Relaxed structures from a DFT study of a Si dangling bond (backed by two Si and one O) near the interface of HfO2/nitrided SiO2 on Si(001)

They can include metastable forms and reference structures, such as a clean host or a free molecule. Learned potentials proposed many of the starting structures, and made any amorphous part.

A periodic cell (H3Hf33N8O122Si124, charge +1), relaxed in r2SCAN:
290
Lattice="10.8885 0 0 0 10.8885 0 0.129 1.8907 38.3862" pbc="T T T"
O 0.254 6.116 0.005
O 2.27 8.243 0.049
Si 1.686 2.242 0.245
Si 6.534 1.267 0.284
Si 9.976 4.991 0.344
Si 7.032 7.478 0.309
Si 9.167 9.781 0.316
Si 4.726 10.569 0.406
Si 3.864 4.456 0.499
Si 1.24 7.174 0.802
Si 2.831 0.577 1.506
Si 5.557 3.161 1.494
Si 0.074 3.275 1.633
Si 8.251 5.969 1.628
Si 5.496 8.698 1.634
Si 8.136 0.428 1.763
Si 10.783 8.76 1.753
Si 2.742 5.873 1.98
Si 6.874 4.555 2.919
Si 1.428 10.119 2.925
Si 4.137 1.9 2.977
Si 9.572 1.88 2.959
Si 9.485 7.344 3.109
Si 4.159 7.364 3.067
Si 6.815 9.958 3.134
Si 1.34 4.511 3.207
Si 0.075 0.55 4.338
Si 8.212 3.232 4.341
Si 5.544 5.952 4.347
Si 5.441 0.508 4.38
Si 2.794 3.188 4.449
Si 10.875 5.967 4.444
Si 2.744 8.733 4.354
Si 8.172 8.66 4.502
Si 6.839 1.87 5.705
Si 4.16 4.61 5.727
Si 1.402 7.346 5.727
Si 9.596 10.063 5.724
Si 1.406 1.851 5.788
Si 9.528 4.584 5.776
Si 6.835 7.285 5.819
Si 4.092 10.058 5.766
Si 8.208 0.521 7.069
Si 0.038 3.238 7.12
Si 5.501 3.232 7.09
Si 2.781 5.973 7.068
Si 0.034 8.687 7.094
Si 5.458 8.686 7.122
Si 2.748 0.5 7.156
Si 8.204 5.941 7.165
Si 1.422 4.622 8.449
Si 4.123 1.896 8.476
Si 9.539 1.869 8.458
Si 6.827 4.588 8.485
Si 4.113 7.312 8.471
Si 9.599 7.312 8.492
Si 1.368 10.024 8.476
Si 6.857 10.057 8.46
Si 5.495 0.544 9.83
Si 10.893 0.504 9.812
Si 2.77 3.28 9.836
Si 8.212 3.254 9.823
Si 5.467 5.944 9.839
Si 2.709 8.637 9.801
Si 8.205 8.665 9.818
Si 0.109 5.966 9.866
Si 1.365 1.904 11.131
Si 4.088 9.996 11.079
Si 6.824 1.971 11.2
Si 9.614 4.586 11.183
Si 6.872 7.266 11.178
Si 9.581 9.996 11.183
Si 4.095 4.648 11.258
Si 1.476 7.291 11.293
Si 5.378 8.579 12.423
Si 2.7 11.366 12.385
Si 8.207 11.438 12.418
Si 0.05 3.217 12.603
Si 5.487 3.371 12.631
Si 8.283 5.93 12.56
Si 0.067 8.636 12.585
Si 2.87 6.005 12.777
Si 6.7 10.097 13.529
Si 4.037 1.873 13.743
Si 9.511 1.805 13.887
Si 1.437 10.039 13.856
Si 9.616 7.3 13.993
Si 1.329 4.735 14.085
Si 6.883 4.725 14.054
Si 4.315 7.35 14.199
Si 7.809 8.532 14.734
Si 2.235 2.784 14.861
Si 5.208 11.173 14.956
Si 8.358 3.345 15.222
Si 3.027 9.019 15.245
Si 0.161 11.479 15.182
Si 6.487 6.729 15.359
Si 10.533 5.659 15.53
O 9.534 4.397 15.56
O 4.149 10.152 15.643
O 1.258 1.777 15.672
H 7.987 9.182 16.034
O 5.993 1.074 16.096
O 10.382 10.709 16.444
O 2.257 8.616 16.617
O 7.866 2.757 16.658
O 7.28 6.722 16.875
O 10.734 5.891 17.129
Si 7.009 1.517 17.25
O 7.985 11.157 17.541
Si 9.396 10.376 17.687
O 2.237 6.301 17.766
O 4.437 7.811 17.805
O 9.23 8.742 17.803
Si 2.803 7.799 17.931
Si 7.963 7.724 18.027
O 6.054 1.999 18.447
Si 0.856 5.704 18.407
O 6.789 8.75 18.441
O 1.409 4.173 18.743
O 4.198 3.923 18.819
O 10.077 11.018 19.004
Si 5.397 8.224 19.055
Si 5.627 3.296 19.302
O 8.273 6.729 19.302
N 2.374 8.344 19.442
Si 2.791 4.225 19.628
N 6.878 4.337 19.576
O 0.251 6.402 19.739
O 2.701 11.084 19.841
O 5.708 6.885 19.924
O 4.803 9.426 19.938
Si 7.006 5.923 20.076
Si 3.201 9.586 20.223
O 8.37 1.905 20.296
Si 9.568 11.759 20.343
O 2.799 5.559 20.503
O 2.825 2.92 20.671
O 10.955 1.693 20.902
O 5.454 2.695 20.909
O 9.774 4.231 21.105
Hf 1.803 7.276 21.207
O 9.39 10.593 21.432
Hf 7.73 3.537 21.455
Hf 9.737 6.335 21.535
O 10.769 8.258 21.605
Hf 1.913 11.523 21.593
Si 4.055 2.776 21.738
N 7.563 5.699 21.678
Si 10.593 3.035 21.88
N 2.676 9.435 21.857
O 8.329 8.208 21.969
Si 9.579 9.199 22.191
O 0.651 5.877 22.309
O 3.577 1.409 22.485
O 1.065 3.32 22.634
O 9.314 2.5 22.729
O 4.065 3.987 22.808
O 2.982 6.736 22.86
O 5.465 8.166 23.031
Hf 7.099 7.151 23.262
O 6.996 3.406 23.39
Hf 2.14 4.935 23.446
O 1.345 11.301 23.506
O 9.223 6.336 23.658
Hf 3.634 8.53 23.677
O 9.693 9.584 23.764
O 1.445 8.365 24.309
Hf 3.064 1.273 24.592
O 4.931 2.114 24.623
Hf 8.353 2.301 24.551
Hf 5.341 4.129 24.558
O 6.374 5.885 24.763
O 7.094 11.571 24.76
O 2.04 3.023 25.044
O 1.072 5.65 24.997
Hf 0.557 9.989 24.956
O 3.583 10.273 25.029
O 3.602 4.926 25.149
O 7.492 8.295 25.057
O 9.807 11.833 25.078
O 9.904 3.66 25.178
Hf 9.927 5.646 25.358
Hf 8.302 10.099 25.357
O 3.739 7.641 25.504
Hf 0.323 2.292 25.968
Hf 1.939 7.234 26.016
O 1.49 11.503 26.009
O 9.94 9.482 26.302
O 7.709 2.586 26.441
Hf 5.77 1.419 26.478
O 5.327 3.597 26.616
O 8.473 5.732 26.642
Hf 6.903 6.863 26.55
O 3.648 1.619 26.699
O 1.428 9.072 26.756
Hf 3.213 3.79 26.855
O 10.857 6.7 27.054
Hf 3.057 10.399 27.201
O 5.569 8.197 27.337
O 7.69 10.894 27.277
O 10.218 1.806 27.628
O 1.393 3.235 27.589
O 2.61 5.937 27.642
O 5.087 10.641 27.561
O 5.833 5.768 27.923
O 8.082 8.212 28.003
Hf 10.071 8.491 28.006
Hf 8.283 1.819 28.275
O 6.205 1.959 28.427
Hf 6.558 9.558 28.541
Hf 4.382 7.177 28.628
O 3.076 8.793 28.636
O 1.914 11.232 28.667
O 3.873 3.819 28.843
Hf 5.928 3.921 28.814
Hf 0.888 5.742 28.873
Hf 0.717 1.975 29.197
O 7.917 3.607 29.335
O 10.301 10.029 29.269
O 0.547 7.679 29.366
O 10.698 4.087 29.521
O 5.602 8.319 29.843
Hf 1.52 9.598 29.938
O 9.522 1.707 29.982
O 4.637 6.05 30.333
O 7.363 10.491 30.275
O 2.056 5.681 30.368
O 1.983 2.88 30.6
Hf 3.414 4.378 30.803
O 5.511 3.584 30.892
Hf 9.295 3.698 30.904
O 0.84 11.61 30.938
O 8.808 5.597 31.13
O 3.011 9.793 31.166
Hf 9.718 10.921 31.212
Hf 5.471 7.465 31.732
O 0.172 9.286 31.654
Si 6.694 10.666 31.853
N 5.54 11.954 32.062
Si 6.031 2.666 32.154
O 7.714 2.775 32.305
O 0.149 4.122 32.337
Hf 1.179 2.268 32.392
N 5.711 9.381 32.385
Si 8.465 6.394 32.501
O 9.107 7.903 32.531
N 10.108 1.738 32.594
O 6.888 6.485 32.643
O 0.546 6.689 32.604
Hf 3.994 10.468 32.647
Si 10.704 8.142 32.728
N 8.16 10.982 32.661
O 3.071 3.865 32.819
O 3.985 6.952 32.894
Si 8.579 12.49 33.285
Si 10.884 5.363 33.366
O 5.563 3.441 33.504
O 2.592 12.049 33.488
O 9.287 5.58 33.663
O 2.921 9.492 34.011
Si 4.13 3.881 34.079
O 0.308 8.66 34.175
Si 3.96 6.802 34.493
O 0.719 5.058 34.788
Si 1.81 8.632 34.784
O 8.275 1.9 34.87
O 1.031 2.521 34.854
O 4.242 5.262 34.875
Si 2.487 1.754 35.011
O 2.473 7.173 35.022
O 3.663 2.818 35.217
O 5.133 7.695 35.211
Si 0.439 3.795 35.755
O 9.74 3.723 35.979
O 1.6 9.266 36.246
Si 8.681 2.541 36.314
O 2.507 11.677 36.265
O 4.257 9.723 36.626
Si 5.141 8.361 36.678
Si 2.737 10.203 36.871
O 7.394 3.114 37.15
O 1.215 3.732 37.157
O 6.591 8.746 37.284
O 9.558 12.412 37.256
H 9.601 6.364 37.433
H 4.62 12.111 37.377
O 4.467 7.284 37.662
O 2.922 5.277 38.274
O 8.259 10.493 38.262

A periodic cell (H3Hf33N8O122Si124, charge +1), relaxed in HSE06:
290
Lattice="10.8885 0 0 0 10.8885 0 0.129 1.8907 38.3862" pbc="T T T"
O 0.244 6.121 0.029
O 2.244 8.253 0.056
Si 6.534 1.26 0.301
Si 1.686 2.24 0.269
Si 7.034 7.475 0.335
Si 9.164 9.775 0.333
Si 9.972 4.995 0.368
Si 4.724 10.568 0.436
Si 3.869 4.443 0.523
Si 1.232 7.177 0.817
Si 2.831 0.579 1.533
Si 5.559 3.148 1.516
Si 0.077 3.28 1.651
Si 8.251 5.968 1.653
Si 5.5 8.7 1.656
Si 8.138 0.426 1.776
Si 10.78 8.761 1.773
Si 2.744 5.876 1.987
Si 6.873 4.551 2.934
Si 1.427 10.119 2.941
Si 4.139 1.898 2.997
Si 9.574 1.882 2.969
Si 9.483 7.346 3.127
Si 4.159 7.364 3.08
Si 6.818 9.961 3.149
Si 1.343 4.516 3.219
Si 0.076 0.553 4.347
Si 5.443 0.508 4.392
Si 8.214 3.232 4.351
Si 5.545 5.951 4.354
Si 2.745 8.734 4.364
Si 2.797 3.193 4.458
Si 10.877 5.97 4.454
Si 8.173 8.663 4.515
Si 6.84 1.872 5.712
Si 4.161 4.613 5.732
Si 1.404 7.348 5.734
Si 9.597 10.067 5.73
Si 1.408 1.855 5.792
Si 9.53 4.586 5.78
Si 6.836 7.286 5.824
Si 4.093 10.058 5.772
Si 8.208 0.523 7.071
Si 0.039 3.24 7.12
Si 5.501 3.236 7.091
Si 2.783 5.976 7.069
Si 0.035 8.69 7.095
Si 5.46 8.687 7.123
Si 2.749 0.504 7.157
Si 8.207 5.943 7.166
Si 1.424 4.624 8.445
Si 4.125 1.9 8.473
Si 9.54 1.871 8.454
Si 6.827 4.591 8.482
Si 4.115 7.314 8.469
Si 9.602 7.315 8.49
Si 1.369 10.027 8.473
Si 6.858 10.059 8.457
Si 5.497 0.547 9.823
Si 10.893 0.507 9.805
Si 2.771 3.283 9.829
Si 8.213 3.257 9.811
Si 5.47 5.95 9.833
Si 2.711 8.64 9.792
Si 8.207 8.669 9.811
Si 0.113 5.969 9.859
Si 1.363 1.908 11.118
Si 4.087 10.002 11.066
Si 6.825 1.975 11.186
Si 9.613 4.588 11.164
Si 4.095 4.653 11.246
Si 6.874 7.275 11.169
Si 9.582 9.998 11.175
Si 1.481 7.294 11.283
Si 5.38 8.591 12.408
Si 2.696 11.37 12.368
Si 8.21 11.446 12.403
Si 8.285 5.932 12.538
Si 0.047 3.224 12.582
Si 5.489 3.376 12.609
Si 0.071 8.639 12.571
Si 2.875 6.01 12.763
Si 6.705 10.106 13.514
Si 4.045 1.871 13.713
Si 1.436 10.042 13.844
Si 9.515 1.812 13.869
Si 6.886 4.729 14.025
Si 9.625 7.29 13.965
Si 1.327 4.737 14.06
Si 4.321 7.361 14.178
Si 7.817 8.523 14.693
Si 2.229 2.777 14.816
Si 5.208 11.18 14.938
Si 8.357 3.352 15.196
Si 3.032 9.026 15.227
Si 0.159 11.484 15.167
Si 6.481 6.736 15.315
O 9.532 4.401 15.536
Si 10.536 5.654 15.51
O 1.264 1.779 15.641
O 4.15 10.159 15.617
H 7.997 9.165 15.997
O 5.963 1.102 16.082
O 10.376 10.729 16.433
O 7.851 2.767 16.625
O 2.266 8.626 16.599
O 7.252 6.747 16.835
O 10.745 5.883 17.104
Si 6.996 1.532 17.224
O 7.97 11.169 17.498
O 2.231 6.318 17.749
Si 9.378 10.393 17.665
O 4.429 7.815 17.799
O 9.203 8.761 17.774
Si 2.799 7.813 17.917
Si 7.937 7.738 17.991
O 6.061 2.01 18.435
Si 0.859 5.71 18.389
O 6.771 8.76 18.422
O 1.42 4.184 18.718
O 4.202 3.924 18.803
Si 5.389 8.224 19.045
O 10.045 11.035 18.986
Si 5.624 3.297 19.298
O 8.252 6.733 19.253
N 2.367 8.358 19.425
Si 2.797 4.238 19.606
N 6.872 4.337 19.584
O 0.249 6.4 19.722
O 2.708 11.089 19.844
O 5.709 6.888 19.91
O 4.799 9.42 19.935
Si 7.01 5.931 20.056
Si 3.201 9.588 20.21
O 8.368 1.905 20.314
Si 9.562 11.759 20.342
O 2.804 5.577 20.466
O 2.82 2.947 20.659
O 10.951 1.685 20.907
O 5.439 2.694 20.897
O 9.774 4.225 21.112
Hf 1.804 7.273 21.185
O 9.403 10.579 21.416
Hf 7.734 3.547 21.45
Hf 9.741 6.333 21.541
O 10.768 8.249 21.608
Hf 1.91 11.497 21.596
Si 4.042 2.782 21.724
N 7.575 5.712 21.656
N 2.671 9.43 21.843
Si 10.591 3.028 21.883
O 8.335 8.207 21.975
Si 9.583 9.195 22.19
O 0.66 5.873 22.291
O 3.561 1.42 22.475
O 1.056 3.321 22.639
O 9.315 2.498 22.733
O 4.062 3.985 22.801
O 2.976 6.737 22.844
O 5.464 8.159 23.038
Hf 7.099 7.153 23.261
O 7.002 3.412 23.389
Hf 2.138 4.938 23.44
O 1.357 11.295 23.512
O 9.223 6.324 23.65
Hf 3.629 8.523 23.675
O 9.697 9.592 23.759
O 1.452 8.367 24.314
Hf 8.355 2.298 24.549
Hf 3.067 1.27 24.592
O 4.933 2.113 24.624
Hf 5.34 4.125 24.552
O 6.373 5.885 24.761
O 7.102 11.569 24.763
O 1.069 5.655 24.988
Hf 0.562 9.987 24.96
O 3.582 10.272 25.03
O 2.04 3.013 25.053
O 3.598 4.912 25.142
O 7.491 8.295 25.056
O 9.808 11.83 25.087
O 9.902 3.656 25.19
Hf 9.927 5.644 25.354
Hf 8.306 10.098 25.363
O 3.734 7.633 25.492
Hf 0.326 2.289 25.974
Hf 1.939 7.231 26.019
O 1.493 11.501 26.011
O 9.943 9.462 26.294
O 7.703 2.586 26.435
Hf 5.771 1.42 26.48
Hf 6.893 6.867 26.549
O 5.323 3.598 26.615
O 8.474 5.755 26.631
O 3.651 1.614 26.696
O 1.435 9.072 26.755
Hf 3.214 3.783 26.853
O 10.861 6.692 27.052
Hf 3.057 10.399 27.207
O 7.689 10.896 27.282
O 5.564 8.192 27.351
O 10.224 1.811 27.633
O 1.394 3.235 27.594
O 2.605 5.931 27.636
O 5.089 10.641 27.56
O 5.836 5.769 27.935
O 8.078 8.221 27.999
Hf 10.07 8.483 28.006
Hf 8.286 1.829 28.267
O 6.212 1.962 28.423
Hf 6.554 9.558 28.547
Hf 4.387 7.171 28.649
O 3.077 8.789 28.645
O 1.913 11.224 28.676
O 3.878 3.822 28.844
Hf 5.93 3.919 28.819
Hf 0.887 5.731 28.874
Hf 0.719 1.974 29.203
O 7.917 3.6 29.346
O 10.304 10.015 29.273
O 0.541 7.667 29.358
O 10.702 4.074 29.541
O 5.612 8.307 29.849
Hf 1.517 9.592 29.944
O 9.518 1.698 29.971
O 7.363 10.482 30.286
O 2.069 5.679 30.351
O 4.646 6.046 30.353
O 1.986 2.871 30.613
Hf 3.415 4.373 30.805
O 5.5 3.566 30.895
Hf 9.299 3.675 30.927
O 0.826 11.611 30.944
O 8.821 5.574 31.169
O 2.994 9.796 31.186
Hf 9.712 10.922 31.208
Hf 5.491 7.462 31.743
O 0.156 9.274 31.652
Si 6.696 10.663 31.86
N 5.539 11.945 32.069
Si 6.02 2.656 32.16
O 7.697 2.77 32.314
Hf 1.174 2.272 32.398
O 0.158 4.125 32.363
N 5.713 9.382 32.386
Si 8.478 6.382 32.53
N 10.085 1.771 32.564
O 0.545 6.685 32.637
O 9.116 7.89 32.562
O 6.904 6.486 32.659
Si 10.709 8.14 32.743
Hf 3.997 10.464 32.653
N 8.164 10.984 32.665
O 3.072 3.864 32.821
O 4.01 6.967 32.912
Si 8.571 12.495 33.285
Si 10.886 5.358 33.395
O 5.551 3.428 33.507
O 2.581 12.052 33.495
O 9.293 5.574 33.698
O 2.945 9.503 34.04
Si 4.124 3.879 34.082
O 0.334 8.68 34.171
Si 3.973 6.803 34.506
O 0.715 5.044 34.816
Si 1.828 8.636 34.792
O 8.287 1.901 34.874
O 1.026 2.509 34.881
O 4.246 5.26 34.871
Si 2.485 1.749 35.019
O 2.483 7.174 35.021
O 3.652 2.821 35.218
O 5.138 7.688 35.241
Si 0.438 3.783 35.784
O 9.741 3.71 36.012
Si 8.676 2.529 36.329
O 1.608 9.256 36.257
O 2.531 11.662 36.262
Si 5.148 8.346 36.709
O 4.256 9.7 36.672
Si 2.738 10.194 36.886
O 7.39 3.101 37.165
O 1.213 3.727 37.184
O 6.593 8.74 37.313
O 9.544 12.395 37.269
H 4.61 12.11 37.408
H 9.591 6.369 37.46
O 4.494 7.256 37.688
O 2.925 5.269 38.302
O 8.264 10.481 38.292

A periodic cell (H3Hf33N8O122Si124, net moment 1 μB), relaxed in HSE06:
290
Lattice="10.8885 0 0 0 10.8885 0 0.129 1.8907 38.3862" pbc="T T T"
O 0.235 6.123 0.026
O 2.226 8.253 0.051
Si 6.526 1.258 0.304
Si 1.677 2.239 0.275
Si 7.024 7.476 0.345
Si 9.155 9.772 0.339
Si 9.962 4.997 0.375
Si 4.715 10.566 0.443
Si 3.858 4.44 0.529
Si 1.22 7.176 0.824
Si 2.821 0.577 1.539
Si 5.549 3.147 1.522
Si 0.065 3.279 1.654
Si 8.241 5.968 1.661
Si 5.491 8.699 1.665
Si 8.129 0.425 1.78
Si 10.769 8.759 1.782
Si 2.734 5.875 1.991
Si 6.863 4.55 2.942
Si 4.129 1.895 3.005
Si 9.564 1.881 2.977
Si 1.416 10.118 2.951
Si 9.473 7.344 3.138
Si 4.149 7.362 3.089
Si 1.333 4.515 3.224
Si 6.809 9.96 3.157
Si 5.433 0.505 4.402
Si 0.065 0.553 4.357
Si 8.203 3.23 4.36
Si 5.533 5.949 4.365
Si 2.734 8.731 4.374
Si 2.783 3.19 4.464
Si 10.866 5.967 4.464
Si 8.162 8.662 4.525
Si 6.829 1.871 5.722
Si 4.145 4.611 5.739
Si 1.392 7.346 5.745
Si 9.586 10.067 5.74
Si 1.397 1.853 5.805
Si 9.519 4.584 5.792
Si 6.824 7.283 5.835
Si 4.082 10.055 5.784
Si 8.198 0.523 7.082
Si 0.028 3.239 7.135
Si 5.483 3.233 7.096
Si 2.77 5.973 7.082
Si 0.025 8.691 7.105
Si 5.448 8.682 7.137
Si 2.739 0.5 7.172
Si 8.193 5.94 7.179
Si 4.116 1.897 8.488
Si 9.528 1.869 8.47
Si 1.412 4.622 8.463
Si 6.806 4.585 8.487
Si 4.102 7.308 8.485
Si 9.593 7.315 8.499
Si 1.36 10.021 8.49
Si 6.847 10.059 8.468
Si 5.487 0.543 9.839
Si 10.891 0.51 9.82
Si 2.76 3.277 9.846
Si 8.185 3.253 9.819
Si 5.452 5.936 9.847
Si 2.702 8.632 9.813
Si 8.197 8.67 9.82
Si 0.094 5.969 9.873
Si 1.347 1.915 11.143
Si 4.063 10.013 11.084
Si 6.81 1.97 11.211
Si 9.584 4.582 11.162
Si 6.855 7.276 11.169
Si 9.575 10.002 11.184
Si 4.082 4.642 11.271
Si 1.471 7.282 11.306
Si 5.366 8.592 12.407
Si 2.709 11.403 12.4
Si 8.211 11.446 12.424
Si 8.27 5.938 12.534
Si 5.453 3.342 12.644
Si 10.918 3.257 12.574
Si 0.066 8.646 12.581
Si 2.834 5.968 12.796
Si 6.706 10.091 13.52
Si 3.982 1.894 13.793
Si 1.434 10.058 13.845
Si 9.54 1.822 13.869
Si 6.878 4.719 14.017
Si 9.635 7.274 13.963
Si 1.353 4.593 14.076
Si 4.308 7.34 14.165
Si 7.825 8.504 14.691
Si 5.195 11.18 14.916
Si 8.363 3.354 15.185
Si 3.027 9.015 15.208
Si 0.202 11.527 15.188
Si 2.408 2.858 15.257
Si 6.478 6.725 15.31
Si 10.586 5.614 15.469
O 9.503 4.425 15.572
O 4.152 10.134 15.602
O 1.272 1.755 15.755
H 7.988 9.148 16.001
O 5.97 1.027 16.106
O 10.361 10.722 16.409
O 7.834 2.754 16.605
O 2.277 8.599 16.596
O 7.238 6.748 16.854
O 10.79 5.885 17.077
Si 6.996 1.516 17.213
O 7.984 11.177 17.545
Si 9.392 10.392 17.65
O 2.274 6.299 17.795
O 4.449 7.825 17.809
O 9.219 8.758 17.783
Si 2.82 7.807 17.91
Si 7.949 7.739 17.98
O 6.063 2.016 18.428
Si 0.87 5.705 18.369
O 6.796 8.765 18.45
O 1.412 4.18 18.744
O 4.207 3.944 18.828
Si 5.409 8.231 19.05
O 10.075 11.022 18.982
Si 5.63 3.3 19.284
O 8.269 6.735 19.259
N 2.387 8.357 19.426
Si 2.794 4.235 19.616
N 6.879 4.34 19.581
O 0.259 6.404 19.711
O 2.727 11.089 19.839
O 5.717 6.891 19.919
Si 7.019 5.935 20.045
O 4.817 9.421 19.951
Si 3.218 9.589 20.21
O 8.387 1.911 20.307
Si 9.576 11.757 20.32
O 2.793 5.548 20.522
O 2.828 2.925 20.658
O 0.073 1.688 20.899
O 5.457 2.695 20.895
O 9.78 4.228 21.094
Hf 1.805 7.283 21.167
Hf 7.736 3.546 21.429
O 9.403 10.594 21.414
Hf 9.747 6.339 21.489
N 7.587 5.714 21.648
O 10.77 8.261 21.587
Hf 1.925 11.516 21.575
Si 4.059 2.779 21.716
N 2.68 9.441 21.842
Si 10.596 3.033 21.866
O 8.336 8.218 21.961
Si 9.586 9.204 22.173
O 0.65 5.889 22.285
O 3.579 1.419 22.474
O 1.06 3.333 22.626
O 9.325 2.508 22.727
O 4.071 3.985 22.793
O 2.979 6.753 22.839
O 5.476 8.162 23.038
Hf 7.117 7.148 23.24
O 7.005 3.413 23.379
Hf 2.144 4.955 23.403
O 1.365 11.307 23.501
O 9.22 6.337 23.64
Hf 3.641 8.532 23.657
O 9.702 9.596 23.746
O 1.455 8.373 24.305
Hf 8.36 2.306 24.533
Hf 5.344 4.129 24.537
Hf 3.069 1.273 24.58
O 4.937 2.118 24.62
O 6.379 5.886 24.752
O 7.107 11.574 24.753
Hf 0.568 9.995 24.942
O 1.078 5.657 24.968
O 3.588 10.278 25.026
O 2.045 3.013 25.052
O 3.602 4.915 25.129
O 7.498 8.299 25.05
O 9.814 11.837 25.075
O 9.905 3.661 25.181
Hf 9.935 5.65 25.33
Hf 8.313 10.1 25.343
O 3.74 7.645 25.487
Hf 0.329 2.294 25.96
Hf 1.945 7.235 25.998
O 1.496 11.503 26.003
O 9.948 9.473 26.281
O 7.707 2.589 26.425
Hf 5.775 1.422 26.467
Hf 6.904 6.868 26.532
O 5.327 3.602 26.608
O 8.487 5.761 26.617
O 3.655 1.616 26.69
O 1.437 9.073 26.747
Hf 3.217 3.785 26.834
O 10.87 6.695 27.036
Hf 3.062 10.402 27.192
O 5.577 8.193 27.339
O 7.697 10.899 27.271
O 5.096 10.641 27.547
O 10.231 1.813 27.624
O 1.395 3.246 27.588
O 2.613 5.936 27.625
O 5.847 5.772 27.928
O 8.091 8.225 27.992
Hf 10.083 8.487 27.987
Hf 8.291 1.831 28.251
O 6.217 1.961 28.412
Hf 6.564 9.559 28.533
Hf 4.393 7.175 28.631
O 3.085 8.794 28.635
O 1.918 11.228 28.667
O 3.88 3.825 28.835
Hf 5.931 3.918 28.802
Hf 0.892 5.729 28.854
Hf 0.723 1.976 29.192
O 7.919 3.601 29.334
O 0.55 7.667 29.343
O 10.313 10.016 29.261
O 10.702 4.076 29.531
O 5.618 8.31 29.836
Hf 1.521 9.593 29.93
O 9.52 1.699 29.961
O 2.061 5.673 30.342
O 4.636 6.056 30.343
O 7.366 10.484 30.276
O 1.987 2.872 30.606
Hf 3.417 4.376 30.792
O 5.504 3.572 30.884
Hf 9.299 3.676 30.913
O 0.828 11.613 30.935
O 8.82 5.575 31.157
O 2.996 9.802 31.174
Hf 9.715 10.924 31.198
O 0.159 9.271 31.638
Hf 5.488 7.468 31.731
Si 6.697 10.667 31.848
Si 6.023 2.661 32.149
N 5.541 11.95 32.058
O 7.701 2.772 32.306
Hf 1.174 2.273 32.392
O 0.153 4.124 32.357
N 5.712 9.387 32.375
Si 8.477 6.384 32.517
O 9.116 7.892 32.547
N 10.088 1.765 32.56
O 6.903 6.491 32.643
O 0.543 6.682 32.629
Hf 3.996 10.469 32.645
Si 10.71 8.139 32.73
N 8.164 10.985 32.655
O 3.074 3.867 32.809
O 4.014 6.973 32.907
Si 8.573 12.494 33.282
Si 10.881 5.357 33.391
O 5.552 3.434 33.495
O 2.581 12.054 33.488
O 9.287 5.577 33.687
O 2.942 9.502 34.023
Si 4.125 3.881 34.072
O 0.333 8.681 34.158
Si 3.973 6.808 34.502
O 0.707 5.044 34.812
Si 1.827 8.64 34.783
O 8.286 1.898 34.869
O 1.028 2.514 34.872
O 4.244 5.262 34.861
Si 2.485 1.751 35.015
O 2.48 7.177 35.01
O 3.655 2.821 35.206
O 5.135 7.69 35.241
Si 0.433 3.782 35.785
O 9.737 3.702 36.004
O 1.6 9.264 36.242
Si 8.67 2.523 36.331
O 2.528 11.662 36.254
Si 5.138 8.342 36.716
O 4.243 9.695 36.667
Si 2.729 10.194 36.887
O 7.383 3.095 37.161
O 1.211 3.725 37.181
O 6.581 8.739 37.32
O 9.538 12.389 37.268
H 4.602 12.105 37.415
H 9.581 6.373 37.464
O 4.479 7.248 37.682
O 2.914 5.267 38.3
O 8.252 10.481 38.288
